Relaxed point defects in Al2InAs2Sb (Cmc21)

Each is one defect in a periodic cell, named by the atoms that it adds and removes. Nearby atoms may have rearranged, and its site needn't be the most stable one. Unless it was free, the lattice is the bulk crystal's, which may come from another functional.

One As vacancy (Al16As15In8Sb8, charge -3), loosely relaxed in r2SCAN+rVV10:
47
Lattice="0 7.246 -6.8783 0 7.246 6.8783 12.644 0 0" pbc="T T T"
As 8.544 6.085 -4.366
As 3.929 6.351 -4.371
As 10.383 9.719 -4.361
Sb 12.607 6.047 -4.229
Sb 6.324 9.477 -4.193
In 0.343 8.957 -3.754
In 6.174 5.083 -3.602
Al 2.191 4.844 -3.462
Al 10.428 4.773 -3.417
Al 8.597 8.375 -3.421
Al 3.861 8.753 -3.349
As 2.28 11.922 -1.093
As 2.24 4.847 -1.026
As 8.584 1.143 -0.942
As 3.971 1.179 -0.915
As 10.389 4.756 -0.933
As 4.058 8.388 -0.878
As 8.583 8.403 -0.928
As 10.398 12.024 -0.946
Sb 6.302 4.992 -0.79
Sb 0 8.614 -0.846
Sb 6.29 12.288 -0.796
Sb 0.081 1.416 -0.73
In 0.092 13.111 -0.155
In 6.278 2.229 -0.129
In 12.64 5.93 -0.077
In 6.3 9.545 -0.136
Al 10.405 2.489 0.047
Al 8.578 6.128 0.013
Al 10.436 9.75 0.023
Al 3.951 13.37 0.007
Al 8.58 13.365 0.02
Al 4.045 6.129 0.063
Al 2.231 9.768 0.073
Al 2.29 2.733 0.261
As 3.937 5.914 2.526
As 8.618 6.164 2.497
As 10.462 9.723 2.513
As 2.255 9.755 2.544
Sb 0.222 5.599 2.696
Sb 6.251 9.517 2.68
Al 2.444 3.612 2.79
In 6.321 4.997 3.239
In 0.065 8.436 3.33
Al 10.433 4.745 3.423
Al 8.579 8.439 3.449
Al 4.001 8.26 3.474

One As vacancy (Al16As15In8Sb8, charge +1), relaxed in r2SCAN+rVV10:
47
Lattice="0 7.246 -6.8783 0 7.246 6.8783 12.644 0 0" pbc="T T T"
As 4.013 6.116 -4.395
As 8.554 6.12 -4.382
As 10.516 9.719 -4.349
Sb 0.043 6.119 -4.198
Sb 6.335 9.535 -4.228
In 0.532 9.022 -3.691
In 6.295 4.978 -3.591
Al 2.194 4.775 -3.433
Al 10.431 4.85 -3.43
Al 8.653 8.372 -3.414
Al 4.186 8.283 -3.303
As 2.224 4.788 -0.951
As 10.364 4.755 -0.956
As 4.111 1.074 -0.945
As 8.596 1.144 -0.937
As 4.052 8.349 -0.868
As 8.591 8.38 -0.943
Sb 0.008 8.627 -0.874
As 2.226 11.937 -0.92
As 10.352 12.005 -0.947
Sb 12.551 1.291 -0.796
Sb 6.322 4.997 -0.792
Sb 6.32 12.237 -0.783
Al 2.189 2.44 -0.463
In 6.345 2.275 -0.155
In 12.593 5.915 -0.179
In 6.341 9.51 -0.147
In 12.615 13.055 -0.094
Al 8.583 6.133 0.024
Al 10.4 9.754 -0.006
Al 4.042 13.312 0.009
Al 8.575 13.38 0.029
Al 10.361 2.534 0.069
Al 4.06 6.06 0.054
Al 2.21 9.697 0.085
As 3.943 5.956 2.52
As 8.576 6.16 2.501
As 2.253 9.725 2.547
As 10.424 9.809 2.472
Sb 12.61 5.849 2.62
Sb 6.286 9.466 2.656
In 6.312 5.028 3.296
In 12.628 8.594 3.261
Al 10.346 4.74 3.449
Al 4.03 8.274 3.448
Al 2.106 4.565 3.496
Al 8.607 8.436 3.458

One As vacancy (Al16As15In8Sb8, charge -1), relaxed in r2SCAN+rVV10:
47
Lattice="0 7.246 -6.8783 0 7.246 6.8783 12.644 0 0" pbc="T T T"
As 8.561 6.119 -4.385
As 3.991 6.154 -4.439
Sb 6.315 9.526 -4.27
As 10.422 9.747 -4.328
Sb 0.077 6.15 -4.117
Al 3.78 8.627 -4.012
In 6.251 5.012 -3.632
In 0.359 9.158 -3.527
Al 2.237 4.753 -3.367
Al 10.452 4.87 -3.401
Al 8.594 8.384 -3.409
As 3.96 8.377 -1.221
As 8.666 1.124 -0.961
As 2.293 4.562 -0.853
As 10.402 4.737 -0.921
As 8.597 8.376 -0.932
As 2.207 11.939 -0.933
As 10.401 11.994 -0.911
Sb 6.343 12.182 -0.851
Sb 6.306 5.003 -0.824
Sb 12.63 8.56 -0.758
Sb 0.167 1.395 -0.601
In 6.239 9.435 -0.277
In 6.387 2.244 -0.197
In 0.05 5.825 -0.136
Al 3.993 6.139 -0.07
Al 8.587 6.111 0.009
Al 2.249 9.674 0.03
In 0.004 13.133 -0.044
Al 4.078 13.262 -0.036
Al 8.578 13.352 0.013
Al 10.456 2.486 0.072
Al 10.413 9.733 0.066
Al 2.613 2.299 0.39
As 3.841 5.942 2.443
As 8.528 6.171 2.492
As 2.292 9.738 2.509
Sb 6.27 9.475 2.564
As 10.472 9.813 2.553
Sb 12.553 5.933 2.674
In 6.229 5.028 3.209
Al 4.036 8.251 3.409
Al 8.592 8.456 3.433
In 0.067 8.651 3.434
Al 1.96 4.461 3.491
Al 10.3 4.769 3.47
As 4.178 8.257 5.852

One As vacancy (Al16As15In8Sb8, charge -2, atomic moments summing to 0.5 μB), loosely relaxed in r2SCAN+rVV10:
47
Lattice="0 7.246 -6.8783 0 7.246 6.8783 12.644 0 0" pbc="T T T"
As 8.54 6.083 -4.373
As 3.945 6.338 -4.374
As 10.403 9.72 -4.372
Sb 12.635 6.016 -4.253
Sb 6.29 9.499 -4.205
In 6.178 5.059 -3.598
In 0.288 8.857 -3.65
Al 2.217 4.832 -3.466
Al 10.42 4.777 -3.424
Al 8.582 8.367 -3.422
Al 3.833 8.705 -3.315
As 2.287 11.93 -1.108
As 2.241 4.852 -1.036
As 10.395 12.034 -0.955
As 3.957 1.18 -0.899
As 8.578 1.152 -0.941
As 10.394 4.763 -0.943
As 4.064 8.386 -0.862
As 8.584 8.405 -0.936
Sb 6.307 4.992 -0.789
Sb 0.021 8.634 -0.795
Sb 6.29 12.293 -0.789
Sb 0.077 1.41 -0.724
In 0.094 13.102 -0.183
In 6.27 2.236 -0.142
In 0.002 5.925 -0.104
In 6.31 9.551 -0.134
Al 10.404 2.495 0.029
Al 8.58 6.13 0.008
Al 10.421 9.769 0.007
Al 3.952 13.372 0.007
Al 8.578 13.374 0.016
Al 4.047 6.117 0.054
Al 2.262 9.795 0.081
Al 2.277 2.745 0.244
As 3.939 5.899 2.518
As 8.622 6.166 2.492
As 10.47 9.728 2.502
As 2.268 9.752 2.543
Sb 0.213 5.619 2.677
Sb 6.247 9.491 2.683
Al 2.436 3.681 2.792
In 6.332 5.006 3.255
In 0.077 8.464 3.336
Al 10.432 4.752 3.422
Al 3.986 8.247 3.494
Al 8.584 8.439 3.45

One Sb vacancy (Al16As16In8Sb7, charge +3), relaxed in r2SCAN+rVV10:
47
Lattice="0 7.246 -6.8783 0 7.246 6.8783 12.644 0 0" pbc="T T T"
As 4.081 6.129 -4.403
As 8.571 6.131 -4.402
As 2.316 9.777 -4.395
As 10.344 9.777 -4.388
Sb 6.326 9.521 -4.246
Sb 0.005 5.856 -4.117
In 0.008 8.619 -4.106
In 6.326 4.99 -3.602
Al 4.095 8.37 -3.454
Al 8.56 8.373 -3.453
Al 2.32 4.777 -3.425
Al 10.333 4.777 -3.427
As 4.088 1.106 -0.957
As 8.562 1.107 -0.954
As 2.347 4.744 -0.961
As 10.297 4.744 -0.963
As 4.044 8.32 -0.982
As 8.597 8.321 -0.98
As 2.211 12.023 -0.966
As 10.429 12.019 -0.96
Sb 0.003 1.387 -0.827
Sb 6.325 4.981 -0.81
Sb 6.321 12.218 -0.796
In 6.324 2.261 -0.157
In 6.319 9.49 -0.158
In -0.001 5.356 -0.06
In 12.641 13.158 -0.058
Al 2.32 2.471 -0.01
Al 10.331 2.475 -0.006
Al 4.074 13.362 0.011
Al 8.571 13.361 0.013
Al 4.105 6.109 0.077
Al 8.542 6.109 0.08
Al 2.706 9.955 0.133
Al 9.942 9.951 0.137
As 4.082 6.126 2.517
As 8.572 6.124 2.521
As 2.293 9.758 2.505
As 10.361 9.756 2.508
Sb 6.328 9.508 2.639
Sb 0.004 5.915 2.651
In 0.006 8.649 3.206
In 6.325 4.98 3.297
Al 2.278 4.785 3.44
Al 10.377 4.783 3.444
Al 4.096 8.365 3.467
Al 8.558 8.365 3.47

One Sb vacancy (Al16As16In8Sb7, charge -3), loosely relaxed in r2SCAN+rVV10:
47
Lattice="0 7.246 -6.8783 0 7.246 6.8783 12.644 0 0" pbc="T T T"
As 4.032 6.072 -4.405
As 8.617 6.075 -4.411
As 2.242 9.73 -4.398
As 10.404 9.733 -4.407
Sb 6.32 9.463 -4.287
Sb 0.009 6.089 -4.1
In 6.324 4.974 -3.629
Al 4.041 8.36 -3.479
Al 8.603 8.368 -3.486
Al 2.193 4.742 -3.372
Al 10.465 4.748 -3.378
In 12.632 8.929 -2.873
As 3.962 1.08 -0.966
As 8.697 1.079 -0.971
As 4.109 8.31 -0.997
As 8.534 8.319 -1.005
As 2.054 4.905 -0.903
As 10.605 4.915 -0.906
As 2.176 11.8 -0.929
As 10.479 11.792 -0.94
Sb 6.329 4.881 -0.818
Sb 6.332 12.247 -0.828
Sb 0.003 1.351 -0.733
In 6.33 2.113 -0.23
In 6.321 9.494 -0.198
Al 8.614 6.035 -0.056
In 0.002 7.279 -0.083
Al 2.034 9.336 -0.125
Al 10.605 9.347 -0.135
Al 2.232 2.612 0.018
Al 10.419 2.619 0.009
Al 4.037 6.031 -0.049
In 0.001 13.106 -0.04
Al 3.978 13.254 -0.01
Al 8.681 13.25 -0.011
As 2.207 9.739 2.428
As 10.45 9.743 2.423
Sb 0.004 5.872 2.519
As 4.042 6.111 2.466
As 8.597 6.113 2.46
Sb 6.326 9.476 2.623
In 6.321 4.976 3.232
Al 2.225 4.73 3.443
Al 10.419 4.733 3.431
Al 4.008 8.383 3.417
Al 8.646 8.387 3.41
In 0.004 8.546 3.372

One Sb vacancy (Al16As16In8Sb7, charge +1), relaxed in r2SCAN+rVV10:
47
Lattice="0 7.246 -6.8783 0 7.246 6.8783 12.644 0 0" pbc="T T T"
As 4.055 6.106 -4.396
As 8.596 6.101 -4.404
Sb 6.324 9.489 -4.264
As 2.122 9.66 -4.261
As 10.517 9.66 -4.276
Sb 0.002 5.833 -4.223
In 6.325 4.982 -3.616
Al 4.057 8.381 -3.466
Al 8.589 8.376 -3.473
Al 2.272 4.735 -3.404
Al 10.376 4.723 -3.418
In 12.632 8.398 -3.043
As 4.088 8.323 -0.982
As 8.572 8.315 -0.99
As 2.216 12.015 -1.016
As 10.435 11.998 -1.024
As 4.003 1.166 -0.926
As 8.653 1.152 -0.937
As 2.192 4.803 -0.927
As 10.441 4.784 -0.943
Sb 0.011 1.371 -0.846
Sb 6.319 4.958 -0.814
Sb 6.32 12.258 -0.803
In 12.625 6.36 -0.501
In 6.331 2.222 -0.191
In 6.333 9.523 -0.131
In 12.641 13.175 -0.128
Al 4.061 6.068 0.023
Al 8.578 6.058 0.014
Al 10.098 9.858 0.042
Al 4.041 13.381 0.008
Al 8.609 13.364 0.002
Al 2.181 2.524 0.098
Al 10.473 2.511 0.084
Al 2.61 9.898 0.073
Sb 0 5.937 2.408
As 10.382 9.719 2.449
As 4.065 6.087 2.493
As 8.581 6.082 2.485
As 2.273 9.728 2.468
Sb 6.328 9.471 2.668
In 0.002 8.574 3.241
In 6.324 4.958 3.277
Al 2.214 4.745 3.372
Al 10.433 4.741 3.366
Al 4.056 8.339 3.468
Al 8.598 8.334 3.456

One Sb vacancy (Al16As16In8Sb7, charge -1), relaxed in r2SCAN+rVV10:
47
Lattice="0 7.246 -6.8783 0 7.246 6.8783 12.644 0 0" pbc="T T T"
As 4.038 6.098 -4.431
As 8.615 6.072 -4.386
As 2.359 9.796 -4.418
Sb 6.425 9.474 -4.285
As 10.627 9.645 -4.197
Sb 12.622 6.099 -4.06
In 6.319 4.989 -3.627
Al 2.172 4.751 -3.463
Al 4.138 8.379 -3.511
Al 10.421 4.72 -3.384
Al 8.685 8.348 -3.425
In 0.363 8.814 -2.794
As 4.001 1.197 -1.031
As 1.963 4.936 -0.966
As 4.052 8.347 -1.033
As 8.508 8.296 -0.95
As 2.233 12.065 -1.014
As 8.717 1.033 -0.901
As 10.311 4.686 -0.904
As 10.525 11.749 -0.886
Sb 0.048 1.377 -0.774
Sb 6.217 4.916 -0.824
Sb 6.327 12.254 -0.828
Al 2.102 9.703 -0.373
In 6.364 2.157 -0.225
In 12.136 6.603 -0.216
In 6.275 9.52 -0.159
Al 3.939 6.077 -0.073
Al 2.238 2.653 0.003
Al 8.47 6.02 0.013
Al 10.504 9.339 0.019
Al 8.679 13.201 0.017
In 12.635 13.173 -0.031
Al 4.045 13.408 -0.031
Al 10.484 2.464 0.16
As 2.16 9.754 2.25
As 4.082 6.169 2.416
Sb 12.641 5.885 2.534
As 8.619 6.065 2.511
As 10.437 9.701 2.48
Sb 6.361 9.49 2.644
In 6.315 4.973 3.239
Al 4.006 8.443 3.335
In 0.031 8.556 3.323
Al 2.286 4.815 3.373
Al 10.456 4.7 3.496
Al 8.645 8.334 3.478

One Sb vacancy (Al16As16In8Sb7, charge -2, atomic moments summing to 0.4 μB), relaxed in r2SCAN+rVV10:
47
Lattice="0 7.246 -6.8783 0 7.246 6.8783 12.644 0 0" pbc="T T T"
As 4.032 6.086 -4.389
As 8.609 6.075 -4.428
As 10.328 9.756 -4.427
Sb 6.272 9.469 -4.287
As 2.117 9.685 -4.299
Sb 12.639 6.003 -4.148
In 6.321 4.974 -3.625
Al 8.547 8.36 -3.493
Al 10.435 4.719 -3.402
Al 4.003 8.368 -3.443
Al 2.217 4.764 -3.35
In 12.425 8.72 -2.985
As 8.685 1.103 -0.997
As 4.161 8.323 -0.961
As 8.579 8.315 -1.018
As 10.462 11.851 -0.993
As 3.94 1.087 -0.919
As 2.109 4.9 -0.877
As 10.637 4.924 -0.932
As 2.16 11.784 -0.922
Sb 6.349 4.884 -0.817
Sb 6.32 12.259 -0.823
Sb 12.633 1.357 -0.74
In 6.321 2.12 -0.228
In 0.326 7.201 -0.155
Al 10.638 9.432 -0.228
In 6.382 9.515 -0.176
Al 8.641 6.03 -0.072
In 12.638 13.113 -0.081
Al 10.413 2.63 -0.016
Al 4.086 6.044 -0.012
Al 2.184 9.4 0.03
Al 3.966 13.253 0.009
Al 8.663 13.286 -0.027
Al 2.185 2.592 0.086
As 8.57 6.121 2.436
As 10.456 9.73 2.352
Sb 12.639 5.917 2.498
As 4.033 6.089 2.497
As 2.237 9.749 2.513
Sb 6.318 9.474 2.639
In 6.32 4.968 3.243
Al 10.394 4.765 3.389
Al 8.648 8.39 3.381
In 12.635 8.576 3.367
Al 2.193 4.723 3.452
Al 4.021 8.356 3.467

One Sb vacancy (Al16As16In8Sb7, charge -4, atomic moments summing to 0.4 μB), relaxed in r2SCAN+rVV10:
47
Lattice="0 7.246 -6.8783 0 7.246 6.8783 12.644 0 0" pbc="T T T"
As 4.028 6.073 -4.401
As 8.624 6.077 -4.403
As 2.233 9.724 -4.388
As 10.42 9.721 -4.394
Sb 6.323 9.445 -4.252
Sb 0.006 6.065 -4.12
In 6.326 4.976 -3.626
Al 2.191 4.714 -3.376
Al 10.466 4.717 -3.379
Al 4.019 8.357 -3.444
Al 8.629 8.365 -3.445
In 12.638 8.894 -2.801
As 4.01 1.086 -0.964
As 8.642 1.085 -0.969
As 3.984 8.358 -0.962
As 8.658 8.368 -0.964
As 2.093 4.829 -0.91
As 10.564 4.84 -0.911
As 2.207 11.853 -0.943
As 10.448 11.855 -0.944
Sb 6.325 4.97 -0.807
Sb 6.33 12.205 -0.804
Sb 0.002 1.347 -0.735
In 6.326 2.197 -0.203
In 0.006 7.157 -0.234
In 6.319 9.41 -0.244
Al 4.001 6.067 -0.056
Al 8.648 6.069 -0.063
Al 1.835 9.422 -0.144
Al 10.802 9.434 -0.148
In 0.004 13.101 -0.06
Al 2.253 2.569 0.025
Al 10.397 2.577 0.017
Al 4.007 13.276 -0.011
Al 8.649 13.276 -0.009
As 2.202 9.726 2.422
As 10.452 9.728 2.42
Sb 0.003 5.863 2.488
As 4.046 6.111 2.463
As 8.598 6.11 2.459
Sb 6.325 9.478 2.606
In 6.322 4.971 3.252
Al 2.217 4.736 3.439
Al 10.429 4.733 3.433
Al 4.015 8.39 3.415
Al 8.637 8.391 3.409
In 0.003 8.526 3.362

One Al vacancy (Al15As16In8Sb8, charge -3), relaxed in r2SCAN+rVV10:
47
Lattice="0 7.246 -6.8783 0 7.246 6.8783 12.644 0 0" pbc="T T T"
As 8.578 6.109 -4.402
As 4.049 6.154 -4.407
As 10.413 9.72 -4.41
Sb 0.002 5.896 -4.259
Sb 6.308 9.483 -4.26
In 6.286 4.994 -3.593
In 0.101 8.653 -3.585
Al 2.264 4.786 -3.362
Al 10.405 4.763 -3.419
Al 3.977 8.435 -3.421
Al 8.587 8.388 -3.45
As 8.593 1.143 -0.95
As 8.595 8.361 -0.957
As 10.384 11.993 -0.966
As 3.85 1.217 -0.916
As 2.263 4.56 -0.926
As 10.407 4.739 -0.939
As 4.05 8.372 -0.933
As 2.235 12.013 -0.917
Sb 6.297 4.961 -0.788
Sb 0.003 8.614 -0.775
Sb 6.298 12.237 -0.815
Sb 0.304 1.539 -0.667
In 6.2 2.16 -0.229
In 0.107 5.855 -0.202
In 6.316 9.495 -0.162
In 12.618 13.29 -0.21
Al 10.511 2.423 -0.044
Al 3.958 6.068 -0.044
Al 8.577 6.081 -0.007
Al 10.4 9.743 0.02
Al 8.574 13.359 -0.021
Al 4.042 13.454 -0.039
Al 2.257 9.762 0.051
As 2.272 2.505 2.338
As 4.017 6.102 2.468
As 8.582 6.113 2.479
As 10.401 9.741 2.499
As 2.277 9.754 2.511
Sb 0.02 5.898 2.635
Sb 6.309 9.483 2.644
In 6.288 4.977 3.243
Al 10.407 4.739 3.422
In 0.019 8.615 3.432
Al 2.257 4.648 3.476
Al 4.049 8.328 3.529
Al 8.588 8.38 3.451

One Al vacancy (Al15As16In8Sb8, charge -2, atomic moments summing to 0.5 μB), loosely relaxed in r2SCAN+rVV10:
47
Lattice="0 7.246 -6.8783 0 7.246 6.8783 12.644 0 0" pbc="T T T"
As 4.044 6.149 -4.399
As 8.567 6.113 -4.4
As 10.404 9.73 -4.394
Sb 6.305 9.481 -4.253
Sb 12.635 5.92 -4.249
In 6.285 4.992 -3.599
In 0.092 8.677 -3.581
Al 2.242 4.763 -3.419
Al 10.389 4.772 -3.429
Al 3.965 8.433 -3.426
Al 8.58 8.387 -3.443
As 8.634 1.126 -0.951
As 2.177 4.574 -0.966
As 8.591 8.38 -0.956
As 10.429 12.021 -0.958
As 3.901 1.22 -0.915
As 10.385 4.759 -0.949
As 4.023 8.309 -0.939
As 2.268 11.997 -0.928
Sb 6.309 4.951 -0.794
Sb 0.004 8.614 -0.781
Sb 6.307 12.219 -0.814
Sb 0.313 1.598 -0.693
In 6.255 2.159 -0.211
In 0.046 5.87 -0.173
In 6.29 9.471 -0.168
In 0.045 13.265 -0.18
Al 10.501 2.467 -0.018
Al 3.976 5.997 -0.006
Al 8.569 6.104 0.004
Al 2.261 9.731 0.045
Al 10.406 9.75 0.021
Al 8.586 13.343 -0.012
Al 4.064 13.444 -0.03
As 2.266 2.507 2.311
As 4.015 6.094 2.481
As 8.571 6.116 2.484
As 2.285 9.734 2.494
As 10.396 9.75 2.498
Sb 6.308 9.485 2.638
Sb 0.011 5.907 2.658
In 6.286 4.973 3.249
Al 10.396 4.75 3.43
In 0.02 8.639 3.398
Al 2.245 4.65 3.469
Al 4.064 8.334 3.528
Al 8.586 8.382 3.451

One In vacancy (Al16As16In7Sb8, charge -3), relaxed in r2SCAN+rVV10:
47
Lattice="0 7.246 -6.8783 0 7.246 6.8783 12.644 0 0" pbc="T T T"
As 4.023 6.117 -4.377
As 8.616 6.116 -4.377
As 2.056 9.642 -4.324
As 10.592 9.642 -4.316
Sb 6.32 9.445 -4.205
Sb 12.642 6.181 -4.108
In 6.319 5.022 -3.616
Al 2.127 4.764 -3.462
Al 10.513 4.764 -3.457
Al 3.961 8.432 -3.475
Al 8.68 8.435 -3.475
Sb 12.636 8.656 -1.195
As 2.224 4.744 -0.958
As 10.415 4.741 -0.953
As 4.024 8.383 -0.963
As 8.608 8.383 -0.965
As 2.245 11.978 -0.96
As 10.394 11.982 -0.954
As 4.03 1.133 -0.936
As 8.607 1.133 -0.937
Sb 12.641 1.368 -0.762
Sb 6.318 4.99 -0.794
Sb 6.32 12.239 -0.801
In 12.64 6.049 -0.175
In 6.316 9.477 -0.174
In 6.318 2.235 -0.138
Al 4.028 6.116 -0.009
Al 8.611 6.115 -0.011
Al 2.122 9.688 -0.018
Al 10.508 9.692 -0.014
In 12.642 13.11 -0.006
Al 4.032 13.349 0.019
Al 8.607 13.348 0.021
Al 2.25 2.524 0.13
Al 10.391 2.522 0.136
As 4.043 6.111 2.487
As 8.597 6.109 2.483
As 2.25 9.731 2.475
As 10.387 9.734 2.482
Sb 12.641 5.861 2.648
Sb 6.32 9.507 2.648
In 6.32 4.962 3.25
In 12.641 8.59 3.317
Al 2.256 4.645 3.414
Al 10.382 4.643 3.416
Al 4.045 8.374 3.455
Al 8.595 8.373 3.456

One In vacancy (Al16As16In7Sb8, charge -2, atomic moments summing to 0.5 μB), relaxed in r2SCAN+rVV10:
47
Lattice="0 7.246 -6.8783 0 7.246 6.8783 12.644 0 0" pbc="T T T"
As 4.049 6.134 -4.383
As 8.591 6.13 -4.387
As 2.05 9.631 -4.306
As 10.597 9.627 -4.309
Sb 6.32 9.477 -4.222
Sb 12.641 6.145 -4.06
In 6.32 5.009 -3.605
Al 3.984 8.447 -3.479
Al 8.659 8.447 -3.485
Al 2.202 4.785 -3.424
Al 10.442 4.779 -3.428
Sb 12.639 8.519 -1.185
As 8.61 1.122 -0.951
As 4.053 8.377 -0.973
As 8.577 8.374 -0.98
As 4.027 1.123 -0.944
As 2.257 4.728 -0.938
As 10.382 4.724 -0.94
As 2.215 11.989 -0.946
As 10.42 11.986 -0.943
Sb 12.64 1.44 -0.768
Sb 6.317 4.984 -0.789
Sb 6.316 12.241 -0.813
In 6.318 2.226 -0.154
In 6.316 9.498 -0.165
In 12.638 5.931 -0.132
Al 2.156 9.677 -0.072
Al 10.47 9.676 -0.076
Al 4.041 6.121 0.008
Al 8.597 6.117 0.002
In 12.638 13.217 -0.03
Al 4.034 13.341 0.015
Al 8.6 13.34 0.012
Al 2.278 2.514 0.15
Al 10.359 2.512 0.147
As 2.218 9.761 2.437
As 10.423 9.754 2.433
As 4.028 6.126 2.497
As 8.615 6.118 2.49
Sb -0.001 5.856 2.676
Sb 6.32 9.504 2.651
In 6.321 4.991 3.242
In 0 8.59 3.314
Al 2.259 4.644 3.423
Al 10.385 4.638 3.424
Al 4.027 8.396 3.447
Al 8.618 8.39 3.441

One interstitial As atom (Al16As17In8Sb8, charge +1), loosely relaxed in r2SCAN+rVV10:
49
Lattice="0 7.246 -6.8783 0 7.246 6.8783 12.644 0 0" pbc="T T T"
As 4.039 6.113 -4.441
As 8.556 6.112 -4.372
As 10.055 9.765 -4.387
Sb 12.568 5.798 -4.264
Sb 6.233 9.503 -4.217
In 6.298 5.006 -3.591
Al 2.233 4.808 -3.478
In 12.221 8.448 -3.544
Al 10.32 4.712 -3.395
Al 4.034 8.291 -3.387
Al 8.418 8.328 -3.368
As 8.561 1.1 -0.958
As 2.23 4.889 -1.033
As 2.27 11.997 -0.98
As 10.367 4.735 -0.921
As 8.576 8.346 -0.921
As 4.069 8.389 -0.944
As 10.331 11.986 -0.927
Sb 6.295 4.968 -0.799
Sb 12.628 8.648 -0.801
Sb 6.311 12.245 -0.816
Sb 0.026 1.336 -0.675
Al 2.506 2.648 -0.177
In 6.335 9.525 -0.182
In 12.625 13.046 -0.172
In 6.329 2.242 -0.137
In 12.595 5.915 -0.113
Al 10.303 2.483 0.036
Al 4.069 6.139 -0.005
Al 8.549 6.089 0.03
Al 10.357 9.738 0.039
Al 2.268 9.751 -0.022
Al 4.057 13.367 -0.022
Al 8.549 13.363 0.039
As 0.52 2.904 1.597
As 2.947 2.817 2.225
As 8.549 6.123 2.491
As 4.105 6.26 2.452
As 10.347 9.713 2.518
As 2.252 9.79 2.459
Sb 6.358 9.567 2.603
Sb 12.619 5.841 2.714
In 6.291 5.006 3.268
In 0.015 8.665 3.283
Al 2.377 4.886 3.437
Al 4.113 8.479 3.383
Al 10.289 4.729 3.485
Al 8.541 8.355 3.461
As 4.123 8.341 5.828

One interstitial As atom (Al16As17In8Sb8, charge +3), relaxed in r2SCAN+rVV10:
49
Lattice="0 7.246 -6.8783 0 7.246 6.8783 12.644 0 0" pbc="T T T"
As 4.076 6.125 -4.395
As 8.611 6.127 -4.411
As 2.298 9.798 -4.447
As 10.41 9.794 -4.436
Sb 0.017 5.77 -4.269
Sb 6.355 9.56 -4.277
In 6.345 4.998 -3.614
In 0.027 8.404 -3.482
Al 2.309 4.764 -3.401
Al 10.366 4.766 -3.411
Al 4.173 8.306 -3.377
Al 8.521 8.306 -3.383
As 4.155 1.114 -0.984
As 8.552 1.117 -0.987
As 8.606 8.371 -0.951
As 2.26 4.784 -0.927
As 10.413 4.777 -0.936
As 4.077 8.377 -0.946
As 2.313 12.031 -0.942
As 10.367 12.025 -0.941
Sb 0.03 1.32 -0.796
Sb 6.334 5.018 -0.829
Sb 6.336 12.234 -0.793
Sb 0.024 8.761 -0.747
In 6.352 2.312 -0.191
In 0.008 6.04 -0.192
In 6.345 9.515 -0.181
In 0.015 13.05 -0.177
Al 2.384 2.481 -0.099
Al 10.326 2.48 -0.094
Al 4.097 6.126 0.013
Al 8.583 6.119 0.01
Al 2.348 9.794 0.015
Al 10.341 9.788 0.013
Al 4.107 13.386 0.021
Al 8.569 13.383 0.008
As 0.035 3.447 1.449
As 4.121 6.143 2.467
As 8.582 6.138 2.462
As 2.353 9.766 2.485
As 10.346 9.767 2.481
Sb 6.354 9.531 2.607
Sb 0.026 5.954 2.739
In 6.35 5.028 3.308
In 0.027 8.882 3.266
Al 4.136 8.375 3.439
Al 8.573 8.371 3.438
Al 2.369 4.825 3.488
Al 10.336 4.82 3.491

One interstitial As atom (Al16As17In8Sb8, charge -1), loosely relaxed in r2SCAN+rVV10:
49
Lattice="0 7.246 -6.8783 0 7.246 6.8783 12.644 0 0" pbc="T T T"
As 1.972 8.345 -4.739
As 4.277 6.072 -4.366
As 8.7 6.128 -4.392
As 10.366 9.806 -4.413
Sb 12.594 5.772 -4.199
Sb 6.429 9.427 -4.154
In 6.484 4.948 -3.582
Al 2.323 4.856 -3.482
In 12.431 8.537 -3.471
Al 10.374 4.664 -3.401
Al 4.061 8.372 -3.444
Al 8.685 8.359 -3.411
As 4.083 1.214 -0.972
As 2.269 4.844 -1.024
As 4.038 8.458 -0.981
As 8.569 1.162 -0.932
As 10.365 4.797 -0.934
As 8.606 8.405 -0.941
As 10.395 12.041 -0.942
As 2.246 12.133 -0.896
Sb 0.01 1.496 -0.837
Sb 6.322 5.032 -0.775
Sb 6.313 12.306 -0.807
Sb 12.637 8.681 -0.72
In 0.014 5.913 -0.179
In 6.322 9.564 -0.209
In 6.319 2.308 -0.075
In 12.616 13.266 -0.111
Al 10.38 2.533 -0.009
Al 2.303 2.595 0.034
Al 4.048 6.199 0.002
Al 8.573 6.156 0.04
Al 2.276 9.845 0
Al 10.368 9.794 0.041
Al 8.586 13.394 0.014
Al 4.076 13.474 0.06
As 3.25 3.283 2.201
As 8.591 6.095 2.507
As 4.149 6.319 2.484
As 10.352 9.689 2.503
As 2.28 9.817 2.474
Sb 12.641 5.919 2.631
Sb 6.407 9.514 2.601
In 6.315 4.955 3.269
In 0.018 8.662 3.253
Al 10.402 4.778 3.474
Al 2.302 5.02 3.521
Al 8.581 8.323 3.48
Al 4.138 8.534 3.454

One interstitial As atom (Al16As17In8Sb8, charge -3), loosely relaxed in r2SCAN+rVV10:
49
Lattice="0 7.246 -6.8783 0 7.246 6.8783 12.644 0 0" pbc="T T T"
As 4.157 6.077 -4.475
As 8.584 6.086 -4.46
Sb 0.038 5.813 -4.315
Sb 6.346 9.448 -4.319
As 2.467 9.741 -4.313
As 10.208 9.763 -4.301
In 0.011 8.656 -3.955
In 6.365 4.888 -3.653
Al 2.353 4.699 -3.566
Al 10.385 4.689 -3.547
Al 4.164 8.288 -3.452
Al 8.526 8.299 -3.443
As 2.303 4.706 -1.084
As 10.366 4.702 -1.067
As 8.661 1.06 -1.008
As 4.145 8.243 -0.998
As 8.533 8.259 -0.986
Sb 0.018 8.606 -0.984
As 2.355 11.829 -1.017
As 10.35 11.842 -1.013
Sb 6.358 12.188 -0.869
Sb 6.338 4.846 -0.839
Sb -0.001 1.362 -0.302
In 6.335 2.087 -0.253
In 0.011 5.9 -0.334
In 0.033 12.929 -0.299
In 6.333 9.461 -0.141
Al 2.337 9.605 -0.068
Al 10.355 9.618 -0.054
Al 4.072 13.285 -0.066
Al 8.634 13.289 -0.053
Al 4.098 6.004 -0.034
Al 8.581 6.014 -0.032
Al 2.326 2.531 0.094
Al 10.333 2.536 0.105
As 0.055 4.697 1.977
As 4.049 6.066 2.439
As 8.666 6.071 2.436
As 2.354 9.717 2.353
As 10.315 9.716 2.365
Sb 6.322 9.4 2.655
In 6.363 4.931 3.197
Al 2.103 4.847 3.374
Al 10.631 4.874 3.383
Al 4.02 8.326 3.385
Al 8.641 8.329 3.384
Sb 0.03 6.877 3.862
In 0.02 9.906 3.881
As 4.006 8.304 5.868
